Relaxed structures from a DFT study of the (011) twin boundary in monoclinic ZrO2

They can include metastable forms and reference structures, such as a clean host or a free molecule. Learned potentials proposed many of the starting structures, and made any amorphous part.

One form of the boundary (72 O and 36 Zr atoms), relaxed in r2SCAN:
108
Lattice="5.1531 0 0 0.8712 7.4133 0 -0.0482 0.1884 33.0529" pbc="T T T"
O 3.548 5.6 0.645
O 4.913 0.976 0.83
Zr 1.331 2.476 0.937
O 0.677 4.531 0.959
Zr 1.775 6.492 1.203
O 3.108 3.033 1.837
O 2.047 0.659 1.916
Zr 4.261 4.638 2.466
O 5.356 6.618 2.731
Zr 3.799 1.25 2.829
O 5.406 2.759 2.89
O 2.46 5.47 2.97
O 2.691 1.94 4.424
O 4.922 4.699 4.53
Zr 1.383 6.257 4.542
O 5.006 0.886 4.697
Zr 0.904 2.83 4.927
O 3.268 6.803 5.203
O 2.066 4.481 5.596
Zr 3.384 0.892 6.257
Zr 3.804 5.057 6.441
O 4.51 2.935 6.454
O 5.561 6.481 6.485
O 1.749 1.992 6.803
O 3.164 6.799 7.683
Zr 0.608 2.777 8.245
O 4.536 0.969 8.345
O 4.956 4.708 8.256
Zr 1.286 6.367 8.325
O 2.317 4.488 8.48
O 1.762 1.967 9.732
Zr 3.705 4.855 10.007
O 5.236 6.38 10.093
Zr 3.392 0.881 10.244
O 4.503 2.877 10.152
O 2.713 6.69 10.432
O 2.138 4.293 11.273
Zr 0.897 2.727 11.62
O 4.913 0.812 11.814
Zr 1.285 6.164 11.929
O 4.887 4.706 12.036
O 2.512 1.508 12.128
O 2.605 5.841 13.455
O 5.344 2.709 13.638
Zr 3.773 1.245 13.716
O 5.348 6.636 13.837
Zr 4.205 4.651 14.043
O 2.935 3.101 14.414
O 2.148 0.706 14.894
Zr 1.761 6.572 15.303
O 0.624 4.586 15.511
Zr 1.319 2.553 15.614
O 4.912 1.086 15.718
O 3.382 5.413 15.886
O 2.594 2.189 17.167
O 1.064 6.516 17.335
Zr 4.657 5.049 17.438
O 5.352 3.015 17.542
Zr 4.215 1.03 17.75
O 3.828 6.896 18.159
O 3.041 4.501 18.639
Zr 1.771 2.951 19.01
O 0.628 0.965 19.216
Zr 2.203 6.357 19.337
O 0.632 4.893 19.415
O 3.371 1.76 19.598
O 3.464 6.094 20.925
O 1.089 2.896 21.017
Zr 4.691 1.437 21.124
O 1.063 6.789 21.239
Zr 5.079 4.875 21.433
O 3.838 3.309 21.78
O 3.263 0.912 22.621
Zr 2.584 6.721 22.809
O 1.473 4.725 22.901
O 0.74 1.222 22.96
Zr 2.271 2.746 23.046
O 4.214 5.635 23.32
O 3.659 3.114 24.573
Zr 4.69 1.235 24.728
O 1.44 6.633 24.708
O 1.02 2.893 24.797
Zr 5.368 4.825 24.807
O 2.812 0.803 25.37
O 4.227 5.61 26.25
O 0.415 1.121 26.568
Zr 2.172 2.545 26.612
O 1.466 4.667 26.599
Zr 2.593 6.71 26.796
O 3.91 3.12 27.457
O 2.708 0.798 27.85
Zr 5.072 4.772 28.126
O 0.97 6.716 28.356
Zr 4.593 1.345 28.51
O 1.054 2.903 28.523
O 3.285 5.661 28.629
O 3.516 2.132 30.083
O 0.57 4.843 30.163
Zr 2.177 6.352 30.224
O 0.62 0.984 30.322
Zr 1.715 2.964 30.587
O 3.929 6.943 31.137
O 2.868 4.569 31.216
Zr 4.201 1.11 31.85
O 5.299 3.071 32.094
Zr 4.645 5.126 32.116
O 1.063 6.626 32.223
O 2.428 2.001 32.408

One form of the boundary (72 O and 36 Zr atoms), relaxed in r2SCAN:
108
Lattice="5.1531 0 0 0.8712 7.4133 0 -0.4662 0.0957 33.2663" pbc="T T T"
O 0.403 1.622 0.646
O 2.787 4.69 0.813
Zr 4.349 6.163 0.91
O 2.792 0.793 1.012
Zr 3.931 2.768 1.234
O 5.189 4.318 1.616
O 0.827 6.719 2.08
Zr 1.215 0.851 2.484
O 2.364 2.837 2.727
Zr 1.659 4.867 2.788
O 3.225 6.326 2.882
O 4.771 2.034 3.067
O 5.496 5.153 4.324
O 1.908 0.864 4.515
Zr 3.453 2.356 4.625
O 2.776 4.449 4.758
Zr 3.934 6.395 4.931
O 4.369 0.527 5.24
O 5.025 2.903 5.975
Zr 1.192 4.461 6.178
O 2.41 2.404 6.492
O 2.456 6.534 6.547
Zr 0.717 1.075 6.566
O 4.883 5.789 6.73
O 4.304 0.811 8.106
O 1.51 3.946 8.124
Zr 3.718 6.512 8.318
O 1.726 1.004 8.601
Zr 3.132 2.673 8.573
O 4.11 4.52 8.768
O 1.989 6.099 9.493
Zr 0.7 4.524 9.906
Zr 0.294 0.545 10.138
O 4.687 2.504 10.12
O 4.752 6.561 10.253
O 2.198 3.096 10.423
O 1.55 0.212 11.699
O 5.093 4.496 11.907
Zr 3.558 2.978 11.973
O 4.276 0.963 12.134
Zr 4.003 6.42 12.303
O 2.682 4.861 12.595
O 1.952 2.457 13.189
Zr 0.678 0.917 13.561
O 5.566 6.344 13.777
Zr 1.116 4.314 13.864
O 4.704 2.855 13.97
O 3.162 7.131 14.129
O 2.386 3.965 15.421
O -0.02 0.865 15.592
Zr 4.443 6.804 15.693
O 5.14 4.776 15.798
Zr 4.006 2.799 16.002
O 2.74 1.248 16.397
O 2.818 6.261 16.869
Zr 1.552 4.71 17.264
O 0.418 2.733 17.469
Zr 1.116 0.705 17.573
O 5.578 6.644 17.675
O 3.172 3.544 17.845
O 2.396 0.378 19.138
O 0.854 4.654 19.296
Zr 4.442 3.195 19.403
O -0.008 1.165 19.489
Zr 4.88 6.592 19.706
O 3.606 5.052 20.078
O 2.876 2.648 20.671
Zr 1.555 1.089 20.964
O 1.282 6.546 21.132
Zr 2.001 4.531 21.294
O 0.465 3.013 21.359
O 4.008 7.297 21.568
O 3.36 4.413 22.843
O 0.806 0.948 23.014
O 0.871 5.005 23.146
Zr 5.264 6.964 23.128
Zr 4.858 2.985 23.36
O 3.569 1.41 23.773
O 1.448 2.989 24.498
Zr 2.426 4.836 24.693
O 3.832 6.505 24.665
Zr 1.84 0.997 24.948
O 4.048 3.563 25.143
O 1.254 6.698 25.161
O 0.675 1.72 26.536
O 3.102 0.975 26.72
Zr 4.841 6.434 26.701
O 3.148 5.104 26.774
Zr 4.366 3.048 27.088
O 0.533 4.606 27.291
O 1.189 6.982 28.026
Zr 1.624 1.114 28.336
O 2.782 3.06 28.508
Zr 2.105 5.153 28.641
O 3.65 6.645 28.751
O 0.062 2.356 28.942
O 0.787 5.475 30.2
O 2.333 1.183 30.384
Zr 3.899 2.642 30.478
O 3.194 4.672 30.54
Zr 4.343 6.658 30.783
O 4.731 0.79 31.187
O 0.369 3.191 31.65
Zr 1.627 4.741 32.032
O 2.766 6.716 32.254
Zr 1.21 1.346 32.357
O 2.771 2.819 32.453
O 5.155 5.887 32.62

One form of the boundary (64 O and 32 Zr atoms), relaxed in r2SCAN:
96
Lattice="5.1531 0 0 0.8712 7.4133 0 -0.0412 -3.5189 29.3493" pbc="T T T"
O 2.469 2.526 0.063
Zr 4.691 6.487 0.64
O 4.924 1.06 0.893
Zr 4.238 3.106 0.967
O 0.683 4.607 1.035
O 2.003 -0.117 1.129
O 3.132 3.805 2.559
Zr 0.948 0.699 2.702
O 5.355 6.55 2.687
O 5.442 2.743 2.849
Zr 1.34 4.681 3.068
O 2.835 1.246 3.348
O 2.499 6.335 3.754
Zr 3.823 2.748 4.403
Zr 3.366 -0.505 4.596
O 5.123 0.923 4.637
O 4.944 4.786 4.605
O 2.185 3.842 4.945
O 2.729 1.24 5.83
Zr 1.048 4.628 6.39
O 5.398 6.56 6.406
Zr 0.853 0.806 6.475
O 4.975 2.821 6.493
O 2.761 6.341 6.626
O 2.201 3.819 7.879
Zr 3.274 -0.707 8.157
O 4.802 0.82 8.242
O 4.942 4.729 8.3
Zr 3.83 2.734 8.391
O 2.279 1.128 8.577
O 2.577 6.145 9.42
Zr 1.335 4.579 9.767
O 5.351 2.665 9.962
Zr 0.852 0.604 10.077
O 4.455 -0.855 10.184
O 2.95 3.36 10.275
O 2.173 0.281 11.603
O 5.783 4.561 11.786
Zr 4.212 3.097 11.864
O 4.916 1.076 11.985
Zr 3.773 -0.91 12.191
O 3.374 4.953 12.562
O 2.587 2.559 13.042
Zr 1.329 1.011 13.451
O 0.191 -0.974 13.66
Zr 1.758 4.406 13.762
O 5.351 2.939 13.866
O 2.95 -0.148 14.035
O 3.033 4.042 15.315
O 0.632 0.956 15.483
Zr 4.225 -0.511 15.587
O 5.792 4.868 15.69
Zr 4.654 2.883 15.898
O 3.396 1.336 16.308
O 2.609 -1.059 16.787
Zr 2.21 4.804 17.158
O 1.067 2.819 17.364
Zr 1.771 0.797 17.485
O 0.2 -0.667 17.564
O 3.81 3.614 17.746
O 3.033 0.534 19.074
O 1.528 4.75 19.165
Zr 5.131 3.291 19.272
O 0.632 1.23 19.387
Zr 4.648 -0.685 19.582
O 3.406 -2.251 19.929
O 3.704 2.766 20.772
O 1.042 -0.834 21.049
Zr 2.153 1.161 20.958
O 1.181 3.074 21.107
Zr 2.709 4.601 21.193
O 3.782 0.075 21.471
O 3.223 -2.446 22.724
O 0.585 -2.666 22.944
O 1.008 1.073 22.856
Zr 5.13 3.088 22.874
Zr 4.935 -0.734 22.96
O 3.255 2.655 23.519
O 3.798 0.052 24.405
O 1.039 -0.892 24.745
O 0.86 2.972 24.712
Zr 2.617 4.399 24.753
Zr 2.16 1.146 24.947
O 3.484 -2.441 25.596
O 3.148 2.649 26.002
Zr 4.643 -0.787 26.282
O 0.541 1.152 26.5
Zr 5.035 3.195 26.648
O 0.628 -2.656 26.662
O 2.851 0.09 26.79
O 3.98 4.011 28.22
O 5.3 -0.712 28.315
Zr 1.745 0.788 28.383
O 1.059 2.835 28.456
Zr 1.293 -2.592 28.71
O 3.514 1.368 29.286
